Relaxed structures: Fm-3m TbTe(100) on P63/mmc SrAgP(10-14)

4 cells of TbTe(100) on 1 of SrAgP(10-14), with [011] along [1-210]; the film is strained by +1.1% and −0.4% in the plane and +0.1% along its normal. The learned potential PET-MAD placed the film on the substrate, for up to three pairs of terminations. DFT then relaxed up to 6 Å on each side of the interface, with the rest of the substrate held and the rest of the film rigid, and the same atoms of each slab alone.

The interface (26 Ag, 26 P, 26 Sr, 16 Tb and 16 Te atoms), relaxed in r2SCAN+rVV10:
110
Lattice="4.394 0 0 0 17.3138 0 0 0 50.4" pbc="T T F"
Ag 2.199 5.796 7.525
P 0 6.056 8.375
Sr 4.389 3.096 8.931
Sr 4.391 11.581 8.986
Ag 0.002 8.439 9.108
P 0.002 17.194 9.577
Ag 2.2 1.007 9.862
P 2.198 9.706 9.86
Sr 2.198 15.29 10.504
Sr 2.196 6.465 10.563
P 2.198 3.276 11.209
Ag 2.197 11.954 11.158
P 4.393 13.056 11.735
Ag 0.002 4.425 11.804
Sr 4.392 9.769 12.346
Sr 4.393 1.191 12.362
Ag 0.002 15.3 12.939
P 0 6.638 13.023
Ag 2.197 7.733 13.573
P 2.197 16.389 13.573
Sr 2.197 4.519 14.177
Sr 2.197 13.176 14.177
Ag 2.197 1.306 14.782
P 2.197 9.963 14.782
P 0 2.421 15.386
Ag 0 11.078 15.386
Sr 0 7.865 15.991
Sr 0 16.521 15.991
Ag 0 4.651 16.595
P 0 13.308 16.595
P 2.197 5.766 17.2
Ag 2.197 14.423 17.2
Sr 2.197 2.553 17.804
Sr 2.197 11.21 17.804
Ag 2.197 7.997 18.409
P 2.197 16.654 18.409
Ag 0 0.455 19.013
P 0 9.112 19.013
Sr 0 5.898 19.618
Sr 0 14.555 19.618
P 0 2.685 20.222
Ag 0 11.342 20.222
Ag 2.197 3.8 20.827
P 2.197 12.457 20.827
Sr 2.197 0.587 21.431
Sr 2.197 9.244 21.431
P 2.197 6.03 22.036
Ag 2.197 14.687 22.036
Ag 0 7.146 22.64
P 0 15.803 22.64
Sr 0 3.932 23.245
Sr 0 12.589 23.245
Ag 0 0.719 23.849
P 0 9.376 23.849
P 2.197 1.834 24.454
Ag 2.197 10.491 24.454
Sr 2.197 7.278 25.058
Sr 2.197 15.935 25.058
Ag 2.197 4.064 25.663
P 2.197 12.721 25.663
P 0 5.186 26.172
Ag 0 13.81 26.35
Sr 0 2.016 26.881
Sr 0 10.621 26.878
Ag 0 7.38 27.424
P 0 15.972 27.66
P 2.197 8.583 27.969
Ag 2.197 17.142 28.095
Sr 2.197 5.27 28.531
Sr 2.197 13.836 28.918
P 2.197 2.161 29.228
Ag 2.197 10.745 29.408
Ag 0 3.321 30.041
P 0 11.779 30.067
Sr 0 8.665 30.237
Sr 0 0.241 30.333
P 0 5.758 30.606
Ag 2.197 6.468 31.435
Te 2.198 0.146 32.939
Tb 0.001 11.447 32.888
Te 2.198 13.484 32.923
Te 2.198 8.926 33.086
Te 2.198 4.195 33.381
Tb 0.001 6.315 33.508
Tb 0.001 2.177 33.793
Tb 0.001 15.418 33.773
Tb 2.199 0.143 36.106
Tb 2.199 13.205 36.058
Tb 2.199 8.837 36.213
Te 0.001 11.035 36.344
Tb 2.199 4.548 36.357
Te 0.002 6.701 36.578
Te 0.001 2.303 36.727
Te 0.001 15.328 36.718
Te 2.194 0.188 39.378
Te 2.194 4.516 39.378
Te 2.194 8.845 39.378
Te 2.194 13.173 39.378
Tb 4.39 2.349 39.811
Tb 4.39 6.678 39.811
Tb 4.39 11.006 39.811
Tb 4.39 15.335 39.811
Tb 2.188 0.189 42.31
Tb 2.188 4.518 42.31
Tb 2.188 8.846 42.31
Tb 2.188 13.175 42.31
Te 4.386 2.353 42.919
Te 4.386 6.681 42.919
Te 4.386 11.01 42.919
Te 4.386 15.338 42.919

The slab of P63/mmc SrAgP(10-14) alone (26 Ag, 26 P and 26 Sr atoms), relaxed in r2SCAN+rVV10:
78
Lattice="4.394 0 0 0 17.3138 0 0 0 38.4" pbc="T T F"
Ag 2.199 5.796 7.107
P 0 6.056 7.957
Sr 4.389 3.096 8.512
Sr 4.391 11.581 8.568
Ag 0.002 8.439 8.69
P 0.002 17.194 9.159
Ag 2.2 1.007 9.444
P 2.198 9.706 9.442
Sr 2.196 6.465 10.144
Sr 2.198 15.29 10.086
Ag 2.197 11.954 10.74
P 2.198 3.276 10.791
P 4.393 13.056 11.316
Ag 0.002 4.425 11.385
Sr 4.393 1.191 11.944
Sr 4.392 9.769 11.928
Ag 0.002 15.3 12.52
P 0 6.638 12.604
Ag 2.197 7.733 13.155
P 2.197 16.389 13.155
Sr 2.197 4.519 13.759
Sr 2.197 13.176 13.759
Ag 2.197 1.306 14.364
P 2.197 9.963 14.364
P 0 2.421 14.968
Ag 0 11.078 14.968
Sr 0 7.865 15.572
Sr 0 16.521 15.572
Ag 0 4.651 16.177
P 0 13.308 16.177
P 2.197 5.766 16.782
Ag 2.197 14.423 16.782
Sr 2.197 2.553 17.386
Sr 2.197 11.21 17.386
Ag 2.197 7.997 17.991
P 2.197 16.654 17.991
Ag 0 0.455 18.595
P 0 9.112 18.595
Sr 0 5.898 19.2
Sr 0 14.555 19.2
P 0 2.685 19.804
Ag 0 11.342 19.804
Ag 2.197 3.8 20.409
P 2.197 12.457 20.409
Sr 2.197 0.587 21.013
Sr 2.197 9.244 21.013
P 2.197 6.03 21.617
Ag 2.197 14.687 21.617
Ag 0 7.146 22.222
P 0 15.803 22.222
Sr 0 3.932 22.826
Sr 0 12.589 22.826
Ag 0 0.719 23.431
P 0 9.376 23.431
P 2.197 1.834 24.036
Ag 2.197 10.491 24.036
Sr 2.197 7.278 24.64
Sr 2.197 15.935 24.64
Ag 2.197 4.064 25.244
P 2.197 12.721 25.244
P 0 5.157 25.819
Ag 0 13.81 25.894
Sr 4.393 2.033 26.473
Sr 0 10.594 26.454
Ag 4.393 7.363 27.057
P 4.393 16.035 27.179
P 2.197 8.516 27.634
Ag 2.196 17.163 27.642
Sr 2.196 5.322 28.261
Sr 2.197 13.778 28.288
Ag 2.197 10.753 28.943
P 2.195 2.051 29.011
P 0 11.901 29.261
Ag 4.39 3.362 29.723
Sr 0 0.218 29.865
Sr 0 8.674 29.929
P 4.393 5.735 30.471
Ag 2.196 5.949 31.305

The strained slab of Fm-3m TbTe(100) alone (16 Tb and 16 Te atoms), relaxed in r2SCAN+rVV10:
32
Lattice="4.394 0 0 0 17.3138 0 0 0 23.04" pbc="T T F"
Te 2.188 0.181 6.521
Te 2.188 4.51 6.522
Te 2.188 8.838 6.522
Te 2.188 13.167 6.523
Tb 4.385 2.345 7.233
Tb 4.385 6.675 7.233
Tb 4.385 11.002 7.233
Tb 4.385 15.331 7.233
Tb 2.188 0.182 9.636
Tb 2.188 4.51 9.636
Tb 2.188 8.838 9.636
Tb 2.188 13.167 9.638
Te 4.385 2.346 10.229
Te 4.385 6.674 10.229
Te 4.385 11.002 10.229
Te 4.385 15.332 10.229
Te 2.189 0.183 12.93
Te 2.189 4.511 12.93
Te 2.189 8.839 12.93
Te 2.189 13.168 12.93
Tb 4.385 2.344 13.363
Tb 4.385 6.672 13.363
Tb 4.385 11.001 13.363
Tb 4.385 15.329 13.363
Tb 2.183 0.184 15.861
Tb 2.183 4.513 15.861
Tb 2.183 8.841 15.861
Tb 2.183 13.169 15.861
Te 4.38 2.348 16.471
Te 4.38 6.676 16.471
Te 4.38 11.005 16.471
Te 4.38 15.333 16.471
